Relaxed structures: Cmcm ScSi(001) on P41212 TeO2(100)

4 cells of ScSi(001) on 2 of TeO2(100), with [100] along [001]; the film is strained by −3.4% and −4.7% in the plane and +3.1% along its normal. The learned potential PET-MAD placed the film on the substrate, for up to three pairs of terminations. DFT then relaxed up to 6 Å on each side of the interface, with the rest of the substrate held and the rest of the film rigid, and the same atoms of each slab alone.

The strained slab of Cmcm ScSi(001) alone (28 Sc and 28 Si atoms), relaxed in r2SCAN+rVV10:
56
Lattice="0 7.6001 0 -9.5518 0 0 0 0 25.6" pbc="T T F"
Si -0.378 1.893 7.09
Si -5.154 3.793 7.09
Si -0.378 5.693 7.09
Si -5.154 7.593 7.09
Sc -7.118 1.894 7.17
Sc -2.342 3.794 7.17
Sc -7.118 5.694 7.17
Sc -2.342 7.594 7.17
Sc -4.424 1.894 9.02
Si -1.725 1.893 9.009
Sc -9.2 3.794 9.02
Si -6.501 3.793 9.009
Sc -4.424 5.694 9.02
Si -1.725 5.693 9.009
Sc -9.2 7.594 9.02
Si -6.501 7.593 9.009
Sc -7.099 1.892 10.915
Si -0.205 1.896 10.924
Si -4.981 3.796 10.924
Sc -2.323 3.792 10.915
Sc -7.099 5.692 10.915
Si -0.205 5.697 10.924
Si -4.981 7.596 10.924
Sc -2.323 7.592 10.915
Sc -9.18 0.002 12.799
Sc -4.404 1.902 12.799
Si -1.738 1.885 12.8
Sc -9.18 3.802 12.799
Si -6.514 3.784 12.8
Sc -4.404 5.702 12.799
Si -1.738 5.684 12.8
Si -6.514 7.585 12.8
Sc -7.111 1.891 14.658
Si -0.225 1.896 14.657
Si -5.001 3.796 14.657
Sc -2.335 3.791 14.658
Sc -7.111 5.691 14.658
Si -0.225 5.696 14.657
Si -5.001 7.596 14.657
Sc -2.335 7.591 14.658
Sc -4.412 1.895 16.541
Si -1.731 1.891 16.549
Sc -9.188 3.796 16.541
Si -6.507 3.791 16.549
Sc -4.412 5.696 16.541
Si -1.731 5.691 16.549
Sc -9.188 7.595 16.541
Si -6.507 7.591 16.549
Sc -7.103 1.894 18.396
Sc -2.327 3.794 18.396
Sc -7.103 5.694 18.396
Sc -2.327 7.594 18.396
Si -0.366 1.895 18.472
Si -5.142 3.795 18.472
Si -0.366 5.695 18.472
Si -5.142 7.595 18.472
